Relaxed crystal structures

CaO2 (P42/mnm), relaxed in r2SCAN:
{"group": "P4_2/mnm", "cell": {"a": 4.148, "c": 4.507}, "sites": [["Ca", "2a", 0, 0, 0], ["O", "4f", 0.376, 0.376, 0]]}

Sc2O (P42/mnm), relaxed in r2SCAN:
{"group": "P4_2/mnm", "cell": {"a": 5.334, "c": 3.234}, "sites": [["O", "2a", 0, 0, 0], ["Sc", "4f", 0.2957, 0.2957, 0]]}

CrO2 (P42/mnm), relaxed in PBEsol:
{"group": "P4_2/mnm", "cell": {"a": 4.392, "c": 2.887}, "sites": [["Cr", "2a", 0, 0, 0], ["O", "4f", 0.3033, 0.3033, 0]]}
